Relaxed surfaces of AlCNb3 (Pm-3m)

Miller indices refer to the conventional cell with roughly a = 4.3 Å. A slab's termination, or an adsorbate's site, needn't be the most stable one. Unless it was free, the lattice is the bulk crystal's, which may come from another functional.

A (100) slab (2 Al, 2 C and 6 Nb atoms, net moment 0.5 μB), relaxed in r2SCAN with the first 5 atoms held:
10
Lattice="4.2894 0 0 0 4.2894 0 0 0 21.2142" pbc="T T F"
Nb 2.145 0 9.535
Nb 0 2.145 9.535
C 2.145 2.145 9.535
Al 0 0 11.679
Nb 2.145 2.145 11.679
Al 0 0 7.509
Nb 2.145 2.145 7.486
Nb 2.145 0 13.491
Nb 0 2.145 13.491
C 2.145 2.145 14.022

A (100) slab (2 Al, 2 C and 6 Nb atoms, net moment 0.4 μB), relaxed in r2SCAN with the first 5 atoms held:
10
Lattice="4.2894 0 0 0 4.2894 0 0 0 21.2142" pbc="T T F"
Nb 2.145 2.145 6.236
Al 0 0 6.259
Nb 2.145 0 8.285
Nb 0 2.145 8.285
C 2.145 2.145 8.285
Al 0 0 10.298
Nb 2.145 2.145 10.354
Nb 2.145 0 12.143
Nb 0 2.145 12.143
C 2.145 2.145 12.684

A (100) slab (2 Al, 2 C and 6 Nb atoms), relaxed in r2SCAN with the first 5 atoms held:
10
Lattice="4.2894 0 0 0 4.2894 0 0 0 21.2142" pbc="T T F"
C 2.145 2.145 5.942
Nb 2.145 0 6.474
Nb 0 2.145 6.474
Al 0 0 8.285
Nb 2.145 2.145 8.285
Nb 2.145 0 10.154
Nb 0 2.145 10.154
C 2.145 2.145 10.501
Al 0 0 12.383
Nb 2.145 2.145 12.421

A (100) slab with H added as an adsorbate (4 Al, 4 C, 1 H and 12 Nb atoms), relaxed in r2SCAN with the first 10 atoms held:
21
Lattice="4.2894 4.2894 0 -4.2894 4.2894 0 0 0 21.2142" pbc="T T F"
C -2.145 2.145 5.942
C 2.145 2.145 5.942
Nb 0 2.145 6.474
Nb -2.145 4.289 6.474
Nb 2.145 4.289 6.474
Nb 0 6.434 6.474
Al 0 0 8.285
Nb -2.145 2.145 8.285
Nb 2.145 2.145 8.285
Al 0 4.289 8.285
Nb -2.126 4.289 10.142
Nb 0.003 2.133 10.224
Nb 2.121 4.289 10.174
Nb 0.003 6.446 10.224
C -2.142 2.151 10.496
C -2.142 6.428 10.496
Al 4.207 4.289 12.115
Al 0.078 4.289 12.21
Nb -2.139 2.629 12.411
Nb -2.139 5.95 12.411
H -2.763 4.289 13.369

A (100) slab with H added as an adsorbate (4 Al, 4 C, 1 H and 12 Nb atoms, net moment 0.7 μB), relaxed in r2SCAN with the first 10 atoms held:
21
Lattice="4.2894 4.2894 0 -4.2894 4.2894 0 0 0 21.2142" pbc="T T F"
Nb -2.145 2.145 6.236
Nb 2.145 2.145 6.236
Al 0 0 6.259
Al 0 4.289 6.259
C -2.145 2.145 8.285
Nb 0 2.145 8.285
C 2.145 2.145 8.285
Nb -2.145 4.289 8.285
Nb 2.145 4.289 8.285
Nb 0 6.434 8.285
Al 0 0.001 10.229
Al 0 4.29 10.3
Nb -2.145 2.145 10.355
Nb 2.144 2.145 10.355
Nb -0.001 2.138 12.153
Nb -2.147 4.29 12.152
Nb 2.146 4.29 12.153
Nb -0.001 6.442 12.152
H -0.001 0.002 12.696
C -2.145 2.145 12.682
C 2.144 2.146 12.682

A (100) slab (4 Al, 4 C and 12 Nb atoms), relaxed in r2SCAN with the first 10 atoms held:
20
Lattice="4.2894 4.2894 0 -4.2894 4.2894 0 0 0 21.2142" pbc="T T F"
C -2.145 2.145 5.942
C 2.145 2.145 5.942
Nb 0 2.145 6.474
Nb -2.145 4.289 6.474
Nb 2.145 4.289 6.474
Nb 0 6.434 6.474
Al 0 0 8.285
Nb -2.145 2.145 8.285
Nb 2.145 2.145 8.285
Al 0 4.289 8.285
Nb -0.002 2.14 10.155
Nb -2.14 4.289 10.154
Nb 2.138 4.289 10.154
Nb -0.002 6.439 10.155
C 2.142 2.146 10.499
C 2.142 6.433 10.499
Nb -2.154 2.189 12.419
Al -0.013 4.289 12.378
Al 4.286 4.289 12.377
Nb -2.154 6.39 12.419
